Relaxed point defects in InTlP2 (I-42d)

Each is one defect in a periodic cell, named by the atoms that it adds and removes. Nearby atoms may have rearranged, and its site needn't be the most stable one. Unless it was free, the lattice is the bulk crystal's, which may come from another functional.

One interstitial Tl atom (In12P24Tl13, charge +2, atomic moments summing to 0.6 μB), relaxed in r2SCAN:
49
Lattice="2.9873 -8.9618 -5.9734 2.9873 8.9618 -5.9734 8.9618 -2.9873 5.9734" pbc="T T T"
In 6.076 -2.964 -8.885
P 7.458 -1.402 -7.47
P 4.515 1.548 -7.506
P 4.634 -4.453 -7.411
In 8.937 -2.749 -5.98
Tl 5.943 0.053 -5.973
Tl 6.05 -6.021 -5.916
In 3.13 -3.027 -5.931
P 4.342 4.582 -4.628
P 7.699 -4.51 -4.458
P 10.457 -1.426 -4.453
P 7.538 1.503 -4.514
P 4.534 -7.504 -4.441
P 13.591 -4.41 -4.364
P 4.585 -1.55 -4.45
Tl 5.876 3.05 -3.304
Tl 6.09 -8.971 -2.975
In 3.086 -6.001 -2.978
Tl 11.916 -2.957 -2.962
In 3.12 -0.079 -2.997
In 8.925 0.008 -2.995
Tl 6.081 -3.045 -2.93
In 9.11 -6.038 -2.839
P 7.234 4.892 -1.849
P 10.531 1.416 -1.587
P 4.574 -4.573 -1.472
P 1.614 -1.455 -1.473
P 7.602 -1.521 -1.469
P 4.606 1.432 -1.506
P 10.559 -10.555 -1.396
P 7.553 -7.466 -1.447
P 10.599 -4.556 -1.429
In 11.976 -0.043 -0.079
Tl 6.544 3.048 -0.145
Tl 9.069 -8.956 0.044
In 6.068 -6.002 0.014
Tl 3.115 -2.997 -0.008
Tl 9.097 -3.035 0.049
In 6.079 -0.151 0.014
In 0.13 -0.049 0.033
Tl 9.541 2.612 0.406
P 10.625 -7.491 1.51
P 7.553 -4.535 1.495
P 10.658 -1.551 1.507
P 4.615 -1.532 1.531
P 7.599 1.274 1.695
In 6.213 -2.976 2.949
Tl 9.13 -5.968 2.99
Tl 9.23 -0.199 3.181

One interstitial In atom (In13P24Tl12, charge +3), relaxed in r2SCAN:
49
Lattice="2.9873 -8.9618 -5.9734 2.9873 8.9618 -5.9734 8.9618 -2.9873 5.9734" pbc="T T T"
Tl 8.928 0.012 -8.908
In 5.95 2.98 -8.938
In 5.962 -3.008 -8.789
P 4.517 1.472 -7.465
P 4.452 -4.479 -7.416
P 7.482 -1.536 -7.419
In 2.99 -3.003 -5.959
In 8.934 2.96 -5.984
In 2.991 -8.78 -5.95
Tl 5.971 -5.946 -5.913
In 8.94 -2.998 -5.941
Tl 5.956 -0.066 -5.929
P 7.526 -4.487 -4.456
P 13.502 -4.501 -4.478
P 10.416 -1.496 -4.496
P 7.488 1.484 -4.49
P 4.394 4.463 -4.479
P 4.457 -7.434 -4.417
P 4.431 -1.547 -4.448
In 8.893 -0.064 -3.052
In 8.921 -6 -2.97
Tl 6.008 -3.002 -2.97
In 3.037 0.005 -3.03
Tl 11.82 -2.931 -2.883
Tl 6.032 2.86 -2.87
P 10.423 -10.474 -1.496
P 7.445 -7.427 -1.472
P 4.5 -4.56 -1.521
P 10.437 -4.584 -1.478
P 1.475 -1.45 -1.458
P 7.464 -1.451 -1.475
P 10.437 1.413 -1.474
P 7.426 4.571 -1.521
P 4.421 1.433 -1.444
In 11.927 2.967 -0.059
Tl 8.937 -8.952 -0.022
Tl 3.216 -3 0.039
Tl 8.953 -3.017 -0.032
In 11.927 -0.219 0.021
In 5.959 -0.019 -0.004
Tl 8.707 2.956 0.031
P 7.35 -4.451 1.448
P 10.517 -7.522 1.466
P 10.438 -1.569 1.537
P 4.534 -1.44 1.568
P 7.365 1.423 1.563
Tl 8.943 -5.973 2.731
In 5.986 -2.972 2.994
Tl 8.974 -0.015 3.014

One interstitial In atom (In13P24Tl12, charge +1), loosely relaxed in r2SCAN:
49
Lattice="2.9873 -8.9618 -5.9734 2.9873 8.9618 -5.9734 8.9618 -2.9873 5.9734" pbc="T T T"
In 6.231 -2.81 -8.699
P 4.484 -4.443 -7.593
P 4.705 1.38 -7.61
P 7.66 -1.321 -7.332
In 3.191 2.773 -6.241
Tl 6.002 -5.968 -6.071
In 3.018 -3.006 -6.019
In 8.958 -2.892 -5.852
Tl 11.869 0.025 -5.86
In 3.014 8.805 -5.882
Tl 6.049 0.021 -5.843
P 4.482 -7.482 -4.56
P 7.508 -4.491 -4.489
P 4.44 -1.5 -4.487
P 4.305 4.502 -4.547
P 13.524 -4.699 -4.428
P 7.593 1.543 -4.423
P 10.434 -1.494 -4.331
In 3.081 -5.976 -3.073
Tl 5.848 2.962 -3.128
Tl 6.085 -8.868 -3.044
In 9.037 -5.94 -3.003
Tl 12.023 -3.101 -3.002
Tl 5.97 -2.998 -2.969
In 2.982 0.026 -3.022
In 8.964 0.006 -2.88
Tl 11.943 2.938 -2.945
P 7.096 4.79 -1.777
P 7.548 -7.388 -1.499
P 4.482 -4.544 -1.488
P 10.476 -4.499 -1.461
P 7.471 -1.48 -1.471
P 1.497 -1.437 -1.536
P 4.514 1.436 -1.535
P 10.444 1.445 -1.356
P 10.15 -10.837 -1.177
Tl 8.633 3.36 -0.337
In 6.018 -5.961 -0.026
Tl 2.972 -2.979 -0.032
In 6.05 0.046 -0.036
Tl 8.997 -2.957 0.056
P 4.545 -1.426 1.407
P 10.531 -7.468 1.492
P 7.444 -4.493 1.515
P 10.524 -1.359 1.482
P 7.55 1.52 1.482
In 10.291 1.476 1.486
In 5.907 -2.983 2.865
Tl 8.596 -0.34 3.327

One interstitial In atom (In13P24Tl12, charge +2, atomic moments summing to 0.6 μB), relaxed in r2SCAN:
49
Lattice="2.9873 -8.9618 -5.9734 2.9873 8.9618 -5.9734 8.9618 -2.9873 5.9734" pbc="T T T"
Tl 8.936 0.004 -8.914
In 5.942 2.98 -8.923
In 5.968 -3.004 -8.81
P 4.488 1.481 -7.47
P 4.46 -4.474 -7.418
P 7.483 -1.537 -7.421
In 2.987 -2.998 -5.965
Tl 5.961 -0.038 -5.95
Tl 11.914 -0.006 -5.974
In 8.933 2.95 -5.976
In 3.001 -8.798 -5.947
Tl 5.982 -5.966 -5.924
In 8.953 -2.996 -5.947
P 7.529 -4.49 -4.461
P 13.489 -4.481 -4.461
P 4.44 -1.534 -4.468
P 10.398 -1.497 -4.473
P 7.486 1.479 -4.484
P 4.413 4.451 -4.468
P 4.455 -7.431 -4.411
In 8.927 -5.991 -2.956
Tl 6 -3.003 -2.985
In 8.883 -0.058 -3.04
In 3.04 0.003 -3.026
Tl 11.851 -2.979 -2.933
Tl 5.986 2.897 -2.923
In 8.965 5.968 -2.947
P 10.427 -10.479 -1.484
P 7.449 -7.432 -1.467
P 4.503 -4.559 -1.516
P 10.426 -4.566 -1.459
P 7.451 -1.459 -1.477
P 1.504 -1.434 -1.48
P 10.413 1.402 -1.508
P 7.425 4.545 -1.505
P 4.441 1.419 -1.444
In 11.932 2.969 -0.064
Tl 3.203 -2.998 0.043
Tl 8.94 -3.007 -0.013
In 11.912 -0.189 0.005
In 5.961 -0.024 0.009
Tl 8.735 2.96 0.031
P 10.522 -7.52 1.463
P 7.343 -4.453 1.457
P 10.445 -1.552 1.535
P 4.549 -1.457 1.58
P 7.367 1.436 1.565
Tl 8.943 -5.977 2.746
Tl 8.969 -0.009 3.016

P in place of one Tl atom (In12P25Tl11, charge +2), loosely relaxed in r2SCAN:
48
Lattice="2.9873 -8.9618 -5.9734 2.9873 8.9618 -5.9734 8.9618 -2.9873 5.9734" pbc="T T T"
In 5.916 -2.931 -8.921
In 6.047 2.942 -8.923
P 4.491 -4.454 -7.473
P 7.278 -1.316 -7.251
P 4.693 1.338 -7.255
Tl 5.978 -5.97 -5.973
In 3.052 -2.976 -5.999
P 5.979 0.004 -5.974
In 8.971 -2.952 -5.904
In 2.966 2.954 -5.921
P 4.662 -1.287 -4.687
P 7.294 1.308 -4.695
P 4.438 -7.479 -4.5
P 7.528 -4.492 -4.479
P 13.52 -4.471 -4.537
P 4.398 4.54 -4.473
P 10.493 -1.485 -4.438
In 3.036 0.056 -3.057
Tl 5.971 -8.884 -2.952
In 8.978 -5.985 -2.984
Tl 11.986 -3.086 -2.954
Tl 6.068 -2.956 -3.005
In 8.908 -0.069 -3.028
Tl 5.876 2.976 -3.008
Tl 11.946 2.973 -3.002
In 8.933 5.964 -2.981
P 1.544 -1.447 -1.584
P 10.455 -10.518 -1.51
P 7.505 -7.425 -1.459
P 4.478 -4.46 -1.53
P 10.443 -4.547 -1.454
P 4.47 1.432 -1.474
P 10.446 1.402 -1.546
P 7.413 4.522 -1.515
P 7.44 -1.429 -1.443
In 5.918 -5.996 -0.088
In 0.052 -0.002 -0.076
Tl 9.054 -8.943 0.018
Tl 2.966 -2.96 -0.014
Tl 8.894 -3.047 0.023
Tl 8.951 2.961 -0.017
In 5.926 -0.004 0.056
P 10.584 -7.46 1.545
P 7.333 -4.553 1.508
P 4.461 -1.5 1.547
P 10.451 -1.522 1.482
P 7.417 1.487 1.497
Tl 8.943 -0.005 2.984

P in place of one Tl atom (In12P25Tl11, charge +1, atomic moments summing to 0.5 μB), loosely relaxed in r2SCAN:
48
Lattice="2.9873 -8.9618 -5.9734 2.9873 8.9618 -5.9734 8.9618 -2.9873 5.9734" pbc="T T T"
In 5.958 -2.931 -8.902
Tl 8.935 0.03 -8.902
In 5.984 2.959 -8.917
P 4.501 -4.452 -7.463
P 4.617 1.444 -7.26
P 7.356 -1.408 -7.238
In 3.066 -2.953 -5.999
P 5.976 -0.022 -6.01
In 8.884 2.939 -6.049
Tl 5.969 -5.977 -5.941
In 9.003 -2.997 -5.946
P 4.67 -1.305 -4.659
P 7.282 1.282 -4.693
P 4.42 -7.481 -4.468
P 7.543 -4.494 -4.473
P 13.516 -4.471 -4.497
P 10.471 -1.502 -4.453
P 4.389 4.533 -4.485
In 3.044 0.049 -3.059
In 8.982 -5.986 -2.971
Tl 6.056 -2.964 -3
In 8.905 -0.063 -3.041
Tl 5.878 2.965 -3.03
In 8.938 5.963 -2.989
Tl 12.01 -3.007 -2.926
P 1.539 -1.437 -1.572
P 10.422 1.431 -1.564
P 10.453 -10.521 -1.501
P 7.492 -7.431 -1.467
P 4.473 -4.477 -1.529
P 10.463 -4.532 -1.468
P 4.469 1.438 -1.468
P 7.438 4.489 -1.535
P 7.45 -1.433 -1.449
Tl 9.028 -8.946 0.023
Tl 2.972 -2.967 -0.014
Tl 8.914 -3.044 0.022
In 0.036 -0.011 -0.048
In 5.943 0.003 0.05
In 11.902 0.008 -0.002
Tl 8.961 2.973 -0.02
P 10.575 -7.437 1.517
P 7.334 -4.549 1.488
P 4.473 -1.492 1.536
P 10.468 -1.506 1.479
P 7.428 1.491 1.507
Tl 8.959 -5.976 2.966
Tl 8.955 -0.009 2.994

P in place of one In atom (In11P25Tl12, charge +2), relaxed in r2SCAN:
48
Lattice="2.9873 -8.9618 -5.9734 2.9873 8.9618 -5.9734 8.9618 -2.9873 5.9734" pbc="T T T"
In 6.026 -2.909 -9.027
Tl 8.928 -0.067 -8.98
In 5.908 2.938 -9.02
P 4.483 -4.344 -7.516
P 4.483 1.531 -7.454
P 7.417 -1.515 -7.433
Tl 5.963 -5.953 -6.09
In 8.901 -3.022 -5.987
In 2.995 2.986 -5.977
Tl 5.914 -0.004 -5.895
Tl 11.917 0.003 -5.894
Tl 6.027 5.939 -5.879
P 4.273 -7.628 -4.689
P 13.652 -4.283 -4.682
P 7.447 -4.513 -4.482
P 10.354 -1.52 -4.495
P 7.511 1.493 -4.486
P 4.43 4.465 -4.463
P 4.353 -1.496 -4.411
In 8.952 -5.977 -3.018
Tl 5.955 -2.983 -2.982
Tl 11.965 -2.915 -3.021
In 8.939 -0.004 -2.996
Tl 5.99 2.968 -2.986
Tl 11.879 3.018 -2.963
In 2.932 0.048 -2.924
In 9.034 5.906 -2.931
P 10.482 -4.525 -1.568
P 7.464 -7.448 -1.541
P 4.448 -4.558 -1.545
P 7.465 -1.456 -1.504
P 4.505 1.431 -1.476
P 10.458 1.421 -1.496
P 7.454 4.523 -1.48
P 10.65 -10.651 -1.302
P 1.329 -1.289 -1.284
Tl 9.001 -2.984 -0.063
In 5.964 -5.993 -0.029
In 11.935 -5.943 -0.02
P 0.006 0.005 -0.008
In 6.028 0.005 0.014
Tl 8.98 2.984 -0.05
P 7.443 -4.472 1.445
P 10.49 -7.415 1.505
P 4.614 -1.495 1.547
P 10.505 -1.504 1.479
P 7.473 1.493 1.531
Tl 9.045 -0.011 3.001

P in place of one In atom (In11P25Tl12, charge +1, atomic moments summing to 0.5 μB), loosely relaxed in r2SCAN:
48
Lattice="2.9873 -8.9618 -5.9734 2.9873 8.9618 -5.9734 8.9618 -2.9873 5.9734" pbc="T T T"
In 6.039 -2.917 -9.034
Tl 8.927 -0.07 -9.006
In 5.909 2.925 -9.04
P 4.482 -4.345 -7.52
P 7.426 -1.511 -7.438
P 4.477 1.539 -7.448
Tl 5.942 -5.972 -6.087
In 8.918 -3.008 -5.984
Tl 11.884 0.04 -5.994
In 8.957 2.972 -5.974
Tl 5.92 -0.001 -5.902
In 2.991 2.987 -5.946
P 4.249 -7.656 -4.704
P 13.665 -4.277 -4.672
P 7.454 -4.509 -4.51
P 10.357 -1.492 -4.5
P 7.512 1.493 -4.466
P 4.458 4.477 -4.478
P 4.363 -1.5 -4.414
In 8.946 -5.962 -3.02
Tl 5.967 -2.996 -2.988
Tl 11.961 -2.903 -3.034
In 8.941 -0.01 -2.976
Tl 5.978 2.98 -2.978
In 2.929 0.018 -2.905
Tl 11.928 3.026 -2.927
In 9.05 5.949 -2.906
P 7.408 -7.4 -1.572
P 4.5 -4.625 -1.576
P 10.483 -4.52 -1.562
P 7.458 -1.461 -1.487
P 4.506 1.423 -1.47
P 10.464 1.422 -1.483
P 7.464 4.533 -1.481
P 10.602 -10.597 -1.27
P 1.368 -1.326 -1.252
In 11.928 -5.957 -0.007
Tl 3.072 -3.038 -0.02
Tl 8.995 -2.995 -0.04
In 6.015 -0.002 0.039
Tl 8.989 2.997 -0.042
P 10.469 -7.427 1.5
P 7.445 -4.478 1.484
P 4.606 -1.521 1.544
P 10.498 -1.508 1.508
P 7.472 1.505 1.53
Tl 9.002 -0.019 3.028
P 8.956 -2.991 5.931

Tl in place of one P atom (In12P23Tl13, charge -2), relaxed in r2SCAN:
48
Lattice="2.9873 -8.9618 -5.9734 2.9873 8.9618 -5.9734 8.9618 -2.9873 5.9734" pbc="T T T"
In 5.971 -2.949 -8.967
In 5.841 3.234 -8.723
P 4.526 -4.403 -7.48
P 7.536 -1.582 -7.47
P 4.438 1.57 -7.362
In 3.041 -2.981 -5.986
In 8.978 -3.01 -5.954
Tl 6.054 -0.031 -6.016
Tl 5.927 -6.096 -5.868
Tl 3.937 -7.463 -4.457
P 7.58 -4.504 -4.472
P 13.46 -4.512 -4.55
P 4.483 -1.483 -4.494
P 10.454 -1.49 -4.494
P 7.573 1.499 -4.518
P 4.428 4.497 -4.479
Tl 5.933 -8.791 -3.052
Tl 11.851 2.994 -3.072
Tl 6.026 -3.011 -3.025
Tl 12.012 -2.956 -3.006
In 3.036 0.002 -2.997
In 8.994 -0.003 -3.013
Tl 5.994 2.968 -3.023
In 8.977 -5.976 -2.942
P 10.411 -10.553 -1.578
P 1.539 -1.572 -1.63
P 10.517 -4.51 -1.498
P 7.512 -1.452 -1.516
P 4.532 1.454 -1.528
P 10.44 1.454 -1.487
P 7.472 4.516 -1.513
P 7.579 -7.469 -1.435
P 4.536 -4.443 -1.401
In 11.886 5.759 -0.269
Tl 9.086 -8.99 0.039
In 6.046 -6.007 -0.049
Tl 9.008 -2.984 -0.013
In 5.975 -0.039 -0.047
Tl 8.892 2.94 0.035
Tl 3.015 -2.927 0.065
In 11.892 0.004 0.065
P 7.386 -4.437 1.445
P 10.494 -7.372 1.515
P 4.532 -1.439 1.502
P 7.369 1.448 1.507
P 10.468 -1.49 1.553
In 5.908 -2.973 2.917
Tl 8.952 0.044 3.05

Tl in place of one P atom (In12P23Tl13, charge -1, atomic moments summing to 0.5 μB), relaxed in r2SCAN:
48
Lattice="2.9873 -8.9618 -5.9734 2.9873 8.9618 -5.9734 8.9618 -2.9873 5.9734" pbc="T T T"
In 5.982 -2.951 -8.99
In 5.869 3.167 -8.657
P 4.548 -4.401 -7.487
P 7.518 -1.566 -7.471
P 4.43 1.533 -7.361
In 3.056 -2.995 -5.99
In 8.982 -3.007 -5.97
Tl 6.033 -0.046 -5.982
Tl 5.949 -6.1 -5.896
Tl 12.049 -0.054 -5.916
Tl 4.014 -7.553 -4.488
P 7.575 -4.499 -4.493
P 13.435 -4.527 -4.55
P 4.466 -1.497 -4.474
P 10.438 -1.502 -4.485
P 7.572 1.49 -4.519
P 4.433 4.493 -4.495
In 8.999 -5.954 -2.971
Tl 6.037 -3.01 -3.032
Tl 11.992 -2.981 -3.005
In 3.03 0.017 -3.001
In 8.982 -0.008 -3.004
Tl 6.002 2.971 -3.042
Tl 5.995 -8.763 -2.889
P 10.371 -10.498 -1.628
P 1.508 -1.513 -1.604
P 10.514 -4.521 -1.482
P 7.499 -1.457 -1.506
P 4.54 1.467 -1.547
P 10.448 1.451 -1.503
P 7.469 4.525 -1.532
P 7.62 -7.402 -1.388
P 4.544 -4.435 -1.398
In 11.748 5.779 -0.305
In 5.964 -0.024 -0.051
In 6.043 -5.975 -0.004
Tl 9.004 -2.982 -0.014
Tl 2.974 -2.914 0.045
Tl 8.883 2.936 -0.002
In 11.891 0.01 0.053
P 10.566 -7.455 1.513
P 7.419 -4.438 1.479
P 10.473 -1.486 1.537
P 4.472 -1.4 1.491
P 7.375 1.453 1.492
Tl 8.926 -5.999 2.915
In 5.882 -2.96 2.893
Tl 8.978 0.068 3.023

In in place of one P atom (In13P23Tl12, charge -2), loosely relaxed in r2SCAN:
48
Lattice="2.9873 -8.9618 -5.9734 2.9873 8.9618 -5.9734 8.9618 -2.9873 5.9734" pbc="T T T"
In 5.977 -2.946 -8.98
In 5.864 3.143 -8.792
P 4.508 -4.38 -7.497
P 7.52 -1.591 -7.448
P 4.423 1.567 -7.366
In 3.022 -2.976 -5.978
In 9.001 -3.001 -5.953
Tl 6.029 -0.024 -6.011
Tl 5.963 -6.02 -5.927
In 4.165 -7.467 -4.456
P 7.582 -4.477 -4.474
P 13.449 -4.513 -4.539
P 4.472 -1.485 -4.486
P 10.455 -1.486 -4.48
P 7.561 1.495 -4.516
P 4.431 4.5 -4.488
Tl 5.982 -8.888 -3.01
In 8.965 -5.979 -2.952
Tl 6.002 -3.021 -3.008
Tl 12.003 -2.97 -2.992
In 3.019 -0.002 -2.993
In 8.982 -0.005 -3.008
Tl 5.994 2.975 -3.032
Tl 11.874 2.99 -3.05
P 10.401 -10.544 -1.574
P 1.497 -1.524 -1.599
P 10.495 -4.517 -1.496
P 7.496 -1.452 -1.515
P 4.529 1.457 -1.539
P 10.437 1.45 -1.49
P 7.473 4.516 -1.516
P 7.557 -7.458 -1.434
P 4.495 -4.462 -1.419
In 11.883 5.843 -0.19
In 6.021 -5.992 -0.051
Tl 9.069 -8.978 0.035
Tl 8.994 -2.981 -0.011
Tl 2.995 -2.921 0.032
In 5.97 -0.028 -0.042
Tl 8.899 2.947 0.027
In 11.889 0.01 0.06
P 7.4 -4.46 1.446
P 10.486 -7.386 1.515
P 4.548 -1.478 1.489
P 10.467 -1.489 1.545
P 7.377 1.459 1.504
In 5.931 -2.999 2.92
Tl 8.946 0.037 3.045

In in place of one P atom (In13P23Tl12, charge -1, atomic moments summing to 0.6 μB), loosely relaxed in r2SCAN:
48
Lattice="2.9873 -8.9618 -5.9734 2.9873 8.9618 -5.9734 8.9618 -2.9873 5.9734" pbc="T T T"
In 5.984 -2.946 -9
In 5.867 3.126 -8.714
P 4.524 -4.379 -7.508
P 7.508 -1.589 -7.444
P 4.427 1.531 -7.372
In 3.037 -2.987 -5.986
In 9.01 -3.004 -5.963
Tl 6.022 -0.04 -5.98
Tl 5.981 -6.01 -5.95
In 4.205 -7.505 -4.493
P 7.584 -4.476 -4.488
P 13.431 -4.53 -4.545
P 4.461 -1.496 -4.473
P 10.445 -1.498 -4.472
P 7.558 1.491 -4.514
P 4.434 4.492 -4.499
In 8.982 -5.967 -2.972
Tl 6.023 -3.011 -3.022
Tl 11.989 -2.997 -2.998
In 3.015 0.007 -2.998
In 8.973 -0.008 -3.003
Tl 5.995 2.976 -3.037
Tl 11.909 2.972 -3.036
Tl 5.994 -8.851 -2.874
P 10.381 -10.512 -1.611
P 1.483 -1.492 -1.586
P 10.493 -4.526 -1.486
P 7.486 -1.452 -1.504
P 10.446 1.442 -1.504
P 4.528 1.464 -1.548
P 7.473 4.52 -1.532
P 7.587 -7.416 -1.402
P 4.52 -4.456 -1.417
In 11.798 5.852 -0.206
Tl 9.052 -9.011 0.042
In 6.026 -5.977 -0.011
Tl 8.995 -2.979 -0.014
Tl 2.961 -2.921 0.021
In 5.957 -0.017 -0.041
In 11.895 0.011 0.048
Tl 8.895 2.939 -0.003
P 10.541 -7.452 1.504
P 7.419 -4.451 1.471
P 10.475 -1.486 1.528
P 4.482 -1.435 1.484
P 7.381 1.462 1.49
In 5.903 -2.977 2.905
Tl 8.964 0.052 3.022
